Relaxed structures: Pbam Bi2Al4O9(010) on I-42d CuGaS2(101)

2 cells of Bi2Al4O9(010) on 3 of CuGaS2(101), with [10-1] along [1-3-1]; the film is strained by +3.4% and +3.3% in the plane and −2.5% along its normal. The learned potential PET-MAD placed the film on the substrate, for up to three pairs of terminations. DFT then relaxed up to 6 Å on each side of the interface, with the rest of the substrate held and the rest of the film rigid, and the same atoms of each slab alone.

The interface (40 Al, 20 Bi, 30 Cu, 30 Ga, 90 O and 60 S atoms), relaxed in r2SCAN+rVV10:
270
Lattice="7.9583 5.8653 0 -7.9583 5.8653 0 0 0 60.48" pbc="T T F"
S -1.647 1.563 7.717
S -4.299 7.428 7.717
S 1.006 7.428 7.717
Cu -0.073 0.267 8.272
Cu -2.726 6.132 8.272
Cu 2.58 6.132 8.272
Cu -0.305 2.854 8.924
Cu -2.958 8.719 8.924
Cu 2.348 8.719 8.924
S -6.537 4.95 9.223
S -1.231 4.95 9.223
S 4.074 4.95 9.223
Ga -5.22 6.821 9.675
Ga 0.085 6.821 9.675
Ga 5.391 6.821 9.675
S 1.361 2.685 10.38
S -1.292 8.55 10.38
S 4.013 8.55 10.38
Ga -2.66 4.486 10.97
Ga 2.645 4.486 10.97
Ga -0.008 10.351 10.97
S -3.987 6.245 11.554
S 1.318 6.245 11.554
S 6.624 6.245 11.554
Cu 0.001 2.138 12.131
Cu -2.652 8.004 12.131
Cu 2.654 8.004 12.131
S -1.324 3.899 12.731
S 3.982 3.899 12.731
S 1.329 9.764 12.731
Cu -5.306 5.665 13.322
Cu 0 5.665 13.322
Cu 5.306 5.665 13.322
S 1.326 1.565 13.912
S -1.326 7.43 13.912
S 3.979 7.43 13.912
Ga -2.653 3.332 14.505
Ga 2.653 3.332 14.505
Ga 0 9.197 14.505
S -3.982 5.098 15.097
S 1.324 5.098 15.097
S 6.629 5.098 15.097
Ga 0 0.999 15.688
Ga -2.653 6.865 15.688
Ga 2.653 6.865 15.688
S -1.326 2.767 16.282
S -3.979 8.632 16.282
S 1.326 8.632 16.282
Cu -5.306 4.532 16.871
Cu 0 4.532 16.871
Cu 5.306 4.532 16.871
S -6.629 6.298 17.463
S -1.324 6.298 17.463
S 3.982 6.298 17.463
Cu -2.653 2.199 18.054
Cu 2.653 2.199 18.054
Cu 0 8.065 18.054
S -3.979 3.964 18.643
S 1.326 3.964 18.643
S -1.326 9.83 18.643
Ga -2.653 5.732 19.237
Ga 2.653 5.732 19.237
Ga 0 11.597 19.237
S -1.329 1.633 19.829
S -3.982 7.498 19.829
S 1.324 7.498 19.829
Ga 0 3.399 20.42
Ga -2.653 9.264 20.42
Ga 2.653 9.264 20.42
S -6.632 5.166 21.014
S -1.326 5.166 21.014
S 3.979 5.166 21.014
Cu -5.306 6.931 21.603
Cu 0 6.932 21.603
Cu 5.306 6.931 21.603
S 1.329 2.832 22.194
S -1.324 8.698 22.194
S 3.982 8.698 22.194
Cu -2.653 4.599 22.786
Cu 2.653 4.599 22.786
Cu 0 10.464 22.786
S -3.979 6.364 23.375
S 1.326 6.364 23.375
S 6.632 6.364 23.375
Ga 0 2.266 23.969
Ga -2.653 8.131 23.969
Ga 2.653 8.131 23.969
S -1.329 4.032 24.56
S 3.977 4.032 24.56
S 1.324 9.898 24.56
Ga 5.277 5.837 25.111
Ga -5.298 5.784 25.16
Ga 0.016 5.78 25.157
S -1.305 7.556 25.724
S 1.346 1.707 25.753
S 3.959 7.585 25.757
Cu -2.582 3.427 26.4
Cu 2.687 3.463 26.383
Cu 0.056 9.293 26.393
S 6.739 5.31 26.758
S -4.029 5.139 26.949
S 1.331 5.213 26.941
Cu -2.65 6.861 27.415
Cu 2.518 7.099 27.495
Cu 0.065 1.199 27.608
S -3.767 8.768 28.021
S -1.311 2.926 28.265
S 1.123 8.669 28.296
Ga 5.374 4.848 28.471
Ga -5.451 4.555 28.677
Ga 0.097 4.673 28.813
S 3.999 6.491 29.137
S -1.381 6.354 29.23
Ga 2.405 2.549 29.292
S -6.549 6.458 29.401
Ga -2.712 2.348 30.009
S -1.012 10.443 30.076
Ga -0.702 8.249 30.281
S -4.365 3.813 30.545
S 1.475 4.121 30.501
O -2.134 1.711 31.72
Bi -2.935 5.92 31.654
Bi 5.057 5.504 31.885
O -1.47 7.856 31.938
O -1.691 4.47 32.34
Al -2.079 2.94 33.109
O -1.541 10.519 33.231
Al -1.911 8.817 33.391
O -3.747 8.785 33.62
O -3.802 2.93 33.68
O -3.737 5.903 33.719
O 4.132 5.935 33.796
O -0.984 2.598 34.436
Al -4.683 4.342 34.52
Al 3.251 4.34 34.546
Al -4.689 7.35 34.503
Al 3.219 7.372 34.555
O -1.027 8.198 34.744
O 2.061 2.891 34.871
O -5.805 5.832 34.854
O 2.105 5.811 34.927
O 2.024 8.766 34.893
Al 0.365 2.826 35.541
Bi -2.019 5.915 35.595
Bi 5.906 5.92 35.579
Al 0.404 8.643 35.662
O 4.317 4.335 36.021
O -3.683 4.366 36.044
O -3.671 7.32 36.03
O 4.242 7.33 36.067
O 0.251 4.282 36.634
O 0.248 10.16 36.636
O 0.28 1.411 36.665
O 0.371 7.252 36.773
Bi -6.173 5.778 36.984
Al -3.476 2.916 37.093
Bi 1.822 5.721 37.051
Al -3.461 8.761 37.094
O -1.802 2.874 37.652
O -1.79 5.823 37.732
O 6.163 5.8 37.749
O -1.793 8.729 37.659
Al -0.73 1.471 38.332
O 3.26 2.869 38.33
Al -0.71 4.258 38.328
Al -0.73 7.337 38.332
O 3.26 8.735 38.33
Al -0.71 10.123 38.328
O -7.597 5.802 38.885
O 0.361 5.802 38.885
O 0.36 2.858 39.024
O 0.36 8.723 39.024
Al 2.05 2.864 39.599
Bi -3.278 5.776 39.588
Bi 4.68 5.776 39.588
Al 2.049 8.729 39.599
O -1.763 1.409 39.962
O -1.73 4.329 39.978
O -1.762 7.274 39.962
O -1.73 10.194 39.978
O -5.715 4.328 40.638
O 2.243 4.328 40.638
O -5.735 7.276 40.65
O 2.223 7.276 40.65
Al -1.928 2.862 41.013
Bi -7.256 5.785 41.02
Bi 0.702 5.785 41.02
Al -1.928 8.727 41.013
O -3.619 2.858 41.58
O -3.619 8.723 41.58
O -3.62 5.798 41.723
O 4.338 5.798 41.723
O -0.714 2.86 42.278
Al -4.689 4.253 42.281
Al 3.269 4.253 42.281
Al -4.701 7.335 42.279
Al 3.257 7.335 42.279
O -0.714 8.725 42.278
O -5.77 5.788 42.836
O 2.188 5.788 42.836
O 2.184 2.863 42.977
O 2.184 8.729 42.977
Al 0.494 2.862 43.55
Bi -2.137 5.811 43.537
Bi 5.821 5.811 43.537
Al 0.494 8.728 43.55
O -3.656 4.318 43.911
O 4.302 4.318 43.911
O -3.681 7.263 43.93
O 4.277 7.263 43.93
O 0.299 1.398 44.589
O 0.325 4.315 44.601
O 0.299 7.264 44.589
O 0.325 10.181 44.601
Al -3.486 2.865 44.965
Bi -6.117 5.813 44.971
Bi 1.842 5.813 44.971
Al -3.486 8.73 44.965
O -1.797 2.869 45.537
O -1.797 8.735 45.537
O -1.799 5.792 45.674
O 6.159 5.792 45.674
Al -0.73 1.471 46.234
O 3.26 2.869 46.232
Al -0.71 4.258 46.23
Al -0.73 7.337 46.234
O 3.26 8.735 46.232
Al -0.71 10.123 46.23
O -7.597 5.802 46.787
O 0.361 5.802 46.787
O 0.368 2.868 46.904
O 0.368 8.734 46.904
Al 2.036 2.827 47.486
Bi -3.262 5.854 47.509
Bi 4.696 5.854 47.509
Al 2.036 8.692 47.486
O -1.762 4.355 47.817
O -1.762 10.221 47.817
O -1.689 1.436 47.906
O -1.689 7.302 47.906
O -5.694 4.285 48.54
O 2.264 4.285 48.54
O -5.713 7.245 48.542
O 2.245 7.245 48.542
Al -1.803 2.937 48.915
Bi -7.385 5.654 48.948
Bi 0.573 5.654 48.948
Al -1.803 8.803 48.915
O -3.565 5.776 49.633
O 4.393 5.776 49.633
O -3.436 2.846 49.669
O -3.436 8.712 49.669
O -0.344 3.31 49.808
O -0.344 9.175 49.808
Al -4.669 7.266 50.037
Al 3.289 7.266 50.037
Al -4.64 4.25 50.053
Al 3.318 4.25 50.053
O 2.408 2.815 50.901
O 2.408 8.681 50.901
O -5.483 5.715 50.954
O 2.475 5.715 50.954
Al 0.604 2.876 51.219
Al 0.604 8.742 51.219
O 0.117 1.24 51.624
O 0.117 7.106 51.624
O 0.396 4.101 52.446
O 0.396 9.966 52.446
Bi -6.659 5.872 52.736
Bi 1.299 5.872 52.736

The strained slab of Pbam Bi2Al4O9(010) alone (40 Al, 20 Bi and 90 O atoms), relaxed in r2SCAN+rVV10:
150
Lattice="7.9583 5.8653 0 -7.9583 5.8653 0 0 0 34.56" pbc="T T F"
Bi -2.764 5.719 6.82
Bi 5.195 5.719 6.82
O -1.821 1.6 7.132
O -1.821 7.465 7.132
O -1.562 4.477 7.895
O -1.562 10.343 7.896
Al -2.047 2.847 8.335
Al -2.047 8.712 8.335
O -3.853 2.904 8.65
O -3.903 5.868 8.619
O 4.056 5.867 8.62
O -3.853 8.769 8.651
Al -4.733 4.313 9.52
Al 3.225 4.313 9.52
Al -4.764 7.336 9.504
Al 3.195 7.336 9.504
O -1.102 2.433 9.753
O -1.102 8.299 9.754
O 1.991 2.872 9.889
O -5.842 5.805 9.917
O 2.117 5.805 9.917
O 1.991 8.737 9.889
Al 0.358 2.784 10.65
Bi -2.028 5.93 10.592
Bi 5.931 5.93 10.592
Al 0.358 8.651 10.65
O -3.686 4.338 11.016
O 4.272 4.338 11.015
O -3.711 7.302 11.017
O 4.247 7.301 11.018
O 0.328 1.369 11.746
O 0.251 4.282 11.662
O 0.328 7.235 11.746
O 0.251 10.148 11.662
Bi -6.141 5.731 12.042
Bi 1.817 5.731 12.042
Al -3.48 2.892 12.076
Al -3.48 8.758 12.076
O -1.813 2.855 12.665
O -1.8 5.807 12.729
O 6.159 5.807 12.729
O -1.812 8.721 12.665
Al -0.735 1.456 13.336
O 3.255 2.854 13.335
Al -0.715 4.243 13.333
Al -0.735 7.322 13.336
O 3.255 8.72 13.335
Al -0.715 10.108 13.333
O -7.602 5.787 13.889
O 0.356 5.787 13.889
O 0.355 2.843 14.028
O 0.355 8.708 14.028
Al 2.044 2.849 14.603
Bi -3.283 5.761 14.593
Bi 4.675 5.761 14.593
Al 2.044 8.714 14.603
O -1.768 1.394 14.967
O -1.735 4.314 14.982
O -1.768 7.259 14.967
O -1.735 10.18 14.982
O -5.72 4.313 15.642
O 2.238 4.313 15.642
O -5.74 7.261 15.654
O 2.218 7.261 15.654
Al -1.933 2.847 16.017
Bi -7.261 5.77 16.025
Bi 0.697 5.77 16.025
Al -1.933 8.713 16.017
O -3.624 2.843 16.584
O -3.624 8.709 16.584
O -3.625 5.783 16.728
O 4.333 5.783 16.728
O -0.719 2.845 17.283
Al -4.694 4.238 17.285
Al 3.264 4.238 17.285
Al -4.706 7.32 17.283
Al 3.252 7.32 17.283
O -0.719 8.71 17.283
O -5.776 5.773 17.84
O 2.183 5.773 17.84
O 2.179 2.849 17.981
O 2.179 8.714 17.981
Bi -2.142 5.796 18.542
Bi 5.816 5.796 18.542
Al 0.489 2.848 18.554
Al 0.489 8.713 18.554
O -3.661 4.303 18.916
O 4.297 4.303 18.916
O -3.686 7.248 18.935
O 4.272 7.248 18.935
O 0.294 1.383 19.593
O 0.32 4.3 19.606
O 0.294 7.249 19.593
O 0.32 10.166 19.606
Al -3.491 2.85 19.969
Bi -6.122 5.798 19.976
Bi 1.837 5.798 19.976
Al -3.491 8.716 19.969
O -1.802 2.854 20.541
O -1.802 8.72 20.541
O -1.804 5.777 20.678
O 6.154 5.777 20.678
Al -0.735 1.456 21.238
O 3.255 2.854 21.237
Al -0.715 4.243 21.235
Al -0.735 7.322 21.238
O 3.255 8.72 21.237
Al -0.715 10.108 21.235
O -7.602 5.787 21.791
O 0.356 5.787 21.791
O 0.362 2.853 21.908
O 0.363 8.719 21.908
Al 2.031 2.812 22.49
Bi -3.268 5.839 22.513
Bi 4.691 5.839 22.513
Al 2.031 8.677 22.49
O -1.767 4.34 22.822
O -1.767 10.206 22.822
O -1.694 1.421 22.91
O -1.694 7.287 22.91
O -5.699 4.27 23.545
O 2.259 4.27 23.545
O -5.719 7.23 23.547
O 2.24 7.23 23.547
Al -1.808 2.922 23.919
Al -1.808 8.788 23.919
Bi -7.39 5.64 23.953
Bi 0.568 5.64 23.953
O -3.57 5.761 24.638
O 4.388 5.761 24.638
O -3.441 2.831 24.673
O -3.441 8.697 24.673
O -0.349 3.295 24.812
O -0.349 9.161 24.812
Al -4.674 7.252 25.041
Al 3.284 7.252 25.041
Al -4.645 4.235 25.057
Al 3.313 4.235 25.057
O 2.403 2.8 25.905
O 2.403 8.666 25.905
O -5.488 5.7 25.959
O 2.47 5.7 25.959
Al 0.598 2.861 26.224
Al 0.599 8.727 26.224
O 0.112 1.225 26.629
O 0.112 7.091 26.629
O 0.391 4.086 27.45
O 0.391 9.951 27.45
Bi -6.664 5.857 27.741
Bi 1.294 5.857 27.741

The interface (40 Al, 20 Bi, 30 Cu, 30 Ga, 90 O and 60 S atoms), relaxed in r2SCAN+rVV10:
270
Lattice="7.9583 5.8653 0 -7.9583 5.8653 0 0 0 60.48" pbc="T T F"
S -6.631 5.031 7.599
S -1.326 5.031 7.599
S 3.98 5.031 7.599
S 1.266 2.735 8.586
S -1.387 8.601 8.586
S 3.919 8.601 8.586
Ga -5.686 6.636 8.724
Ga -0.381 6.636 8.724
Ga 4.925 6.636 8.724
Ga -2.661 4.394 9.278
Ga 2.645 4.394 9.278
Ga -0.008 10.259 9.278
S -3.904 6.236 10.007
S 1.401 6.236 10.007
S 6.707 6.236 10.007
Cu 0.099 2.175 10.467
Cu -2.554 8.04 10.467
Cu 2.752 8.04 10.467
S -1.339 3.873 11.109
S 3.967 3.873 11.109
S 1.314 9.738 11.109
Cu -5.339 5.646 11.69
Cu -0.033 5.646 11.69
Cu 5.272 5.646 11.69
S 1.327 1.569 12.301
S -1.326 7.435 12.301
S 3.98 7.435 12.301
Ga -2.653 3.332 12.891
Ga 2.653 3.332 12.891
Ga 0 9.197 12.891
S -3.982 5.098 13.482
S 1.324 5.098 13.482
S 6.629 5.098 13.482
Ga 0 0.999 14.074
Ga -2.653 6.865 14.074
Ga 2.653 6.865 14.074
S -1.326 2.767 14.667
S -3.979 8.632 14.667
S 1.326 8.632 14.667
Cu -5.306 4.532 15.257
Cu 0 4.532 15.257
Cu 5.306 4.532 15.257
S -6.629 6.298 15.848
S -1.324 6.298 15.848
S 3.982 6.298 15.848
Cu -2.653 2.199 16.44
Cu 2.653 2.199 16.44
Cu 0 8.065 16.44
S -3.979 3.964 17.029
S 1.326 3.964 17.029
S -1.326 9.83 17.029
Ga -2.653 5.732 17.622
Ga 2.653 5.732 17.622
Ga 0 11.597 17.622
S -1.329 1.633 18.214
S -3.982 7.498 18.214
S 1.324 7.498 18.214
Ga 0 3.399 18.806
Ga -2.653 9.264 18.806
Ga 2.653 9.264 18.806
S -6.632 5.166 19.399
S -1.326 5.166 19.399
S 3.979 5.166 19.399
Cu -5.306 6.931 19.988
Cu 0 6.932 19.988
Cu 5.306 6.931 19.988
S 1.329 2.832 20.58
S -1.324 8.698 20.58
S 3.982 8.698 20.58
Cu -2.653 4.599 21.171
Cu 2.653 4.599 21.171
Cu 0 10.464 21.171
S -3.979 6.364 21.761
S 1.326 6.364 21.761
S 6.632 6.364 21.761
Ga 0 2.266 22.354
Ga -2.653 8.131 22.354
Ga 2.653 8.131 22.354
S -1.329 4.032 22.946
S 3.977 4.032 22.946
S 1.324 9.898 22.946
Ga -5.306 5.798 23.537
Ga 0 5.798 23.537
Ga 5.306 5.799 23.537
S 1.326 1.701 24.131
S -1.326 7.566 24.131
S 3.979 7.566 24.131
Cu -2.653 3.466 24.72
Cu 2.653 3.466 24.72
Cu 0 9.331 24.72
S -3.952 5.237 25.292
S 1.328 5.237 25.33
S 6.634 5.233 25.309
Cu 0.029 1.11 25.919
Cu -2.669 7.026 25.919
Cu 2.657 7.003 25.918
S -1.285 2.905 26.424
S 3.927 2.902 26.524
S 1.328 8.773 26.495
Ga 0.006 4.648 27.115
Ga 5.295 4.628 27.063
Ga -5.278 4.659 27.056
S -6.537 6.457 27.647
S 4.017 6.441 27.672
S -1.297 6.455 27.655
Ga -2.526 2.307 28.236
Ga 2.693 2.376 28.409
Ga 0.095 8.169 28.356
S -3.865 4.133 28.824
S -1.339 9.905 28.828
Cu 7.685 5.967 28.934
S 1.3 4.167 28.969
Cu 2.352 6.202 29.095
Cu -2.943 6.253 29.111
Cu 2.612 8.819 29.81
S -1.289 1.755 29.971
S 1.023 7.523 30.315
S -4.233 7.637 30.295
Cu -2.454 8.845 30.522
Cu -0.086 3.58 30.574
Bi 5.579 5.684 31.891
Bi -2.065 5.653 31.968
O -1.442 9.652 32.063
O -1.017 3.865 32.291
O -1.057 0.928 33.004
O -0.969 6.904 33.144
Al -1.447 2.577 33.457
Al -1.503 8.549 33.452
O -3.26 2.603 33.743
O -3.291 5.487 33.728
O 4.645 5.499 33.837
O -3.286 8.484 33.806
Al -4.181 4.043 34.601
Al -4.163 7.07 34.636
Al 3.779 7.065 34.643
Al 3.749 4.048 34.656
O -0.512 9.066 34.801
O -0.532 2.978 34.88
O 2.561 2.64 35.033
O -5.25 5.581 35.022
O 2.643 5.582 35.029
O 2.559 8.518 34.979
Bi -1.474 5.462 35.721
Bi 6.468 5.483 35.697
Al 0.917 8.624 35.736
Al 0.929 2.716 35.785
O -3.149 4.075 36.13
O -3.102 7.043 36.132
O 4.806 7.056 36.146
O 4.8 4.088 36.165
O 0.828 1.229 36.799
O 0.788 7.122 36.754
O 0.874 4.151 36.86
O 0.897 10.01 36.865
Bi 2.359 5.669 37.148
Al -2.923 2.631 37.199
Bi -5.577 5.642 37.16
Al -2.921 8.496 37.203
O -1.255 2.666 37.785
O -1.252 8.532 37.781
O -1.243 5.585 37.856
O 6.715 5.584 37.855
Al -0.158 1.278 38.452
Al -0.178 4.065 38.456
Al -0.158 7.143 38.452
O -4.146 8.532 38.454
O 3.812 8.532 38.454
Al -0.178 9.93 38.456
O -7.045 5.599 39.009
O 0.913 5.599 39.009
O 0.912 2.678 39.148
O 0.912 8.543 39.148
Al 2.601 2.672 39.723
Bi -2.726 5.625 39.712
Bi 5.232 5.625 39.712
Al 2.601 8.537 39.723
O -1.178 1.207 40.102
O -1.211 4.127 40.086
O -1.178 7.072 40.102
O -1.211 9.993 40.086
O -5.183 4.126 40.773
O 2.775 4.126 40.773
O -5.163 7.073 40.762
O 2.795 7.073 40.762
Al -1.376 2.674 41.137
Bi -6.704 5.616 41.144
Bi 1.254 5.616 41.144
Al -1.376 8.539 41.137
O -3.067 2.678 41.703
O -3.067 8.543 41.703
O -3.068 5.604 41.847
O 4.89 5.604 41.847
O -0.162 2.676 42.402
Al -4.15 4.066 42.403
Al 3.809 4.066 42.403
Al -4.137 7.148 42.405
Al 3.821 7.148 42.405
O -0.162 8.541 42.402
O -5.218 5.613 42.96
O 2.74 5.613 42.96
O 2.736 2.672 43.1
O 2.736 8.538 43.1
Al 1.046 2.673 43.674
Bi -1.585 5.59 43.661
Bi 6.373 5.59 43.661
Al 1.046 8.539 43.674
O -3.104 7.083 44.035
O 4.854 7.083 44.035
O -3.129 4.138 44.054
O 4.829 4.138 44.054
O 0.877 1.221 44.725
O 0.851 4.137 44.713
O 0.877 7.086 44.725
O 0.851 10.003 44.713
Al -2.934 2.671 45.089
Bi -5.565 5.588 45.095
Bi 2.393 5.588 45.095
Al -2.935 8.536 45.089
O -1.245 2.667 45.661
O -1.245 8.532 45.661
O -1.247 5.609 45.798
O 6.711 5.609 45.798
Al -0.158 1.278 46.354
Al -0.178 4.065 46.358
Al -0.158 7.143 46.354
O -4.146 8.532 46.356
O 3.812 8.532 46.356
Al -0.178 9.93 46.358
O -7.045 5.599 46.911
O 0.913 5.599 46.911
O 0.92 2.667 47.027
O 0.919 8.533 47.027
Al 2.588 2.709 47.61
Bi -2.71 5.547 47.632
Bi 5.248 5.547 47.632
Al 2.588 8.574 47.61
O -1.21 1.18 47.941
O -1.21 7.046 47.941
O -1.137 4.099 48.029
O -1.137 9.965 48.029
O -5.162 4.156 48.666
O 2.797 4.156 48.666
O -5.142 7.116 48.664
O 2.816 7.116 48.664
Al -1.251 2.598 49.039
Al -1.251 8.464 49.039
Bi -6.833 5.747 49.072
Bi 1.125 5.747 49.072
O -2.884 2.689 49.793
O -3.013 5.625 49.757
O 4.945 5.625 49.757
O -2.884 8.555 49.793
O 0.208 2.226 49.932
O 0.208 8.091 49.932
Al -4.117 4.135 50.161
Al 3.841 4.135 50.161
Al -4.088 7.151 50.177
Al 3.87 7.151 50.177
O 2.96 2.721 51.025
O 2.96 8.586 51.025
O -4.931 5.686 51.078
O 3.027 5.686 51.078
Al 1.155 2.659 51.343
Al 1.155 8.525 51.343
O 0.669 4.295 51.748
O 0.669 10.161 51.748
O 0.948 1.435 52.57
O 0.948 7.3 52.57
Bi -6.107 5.529 52.86
Bi 1.851 5.529 52.86
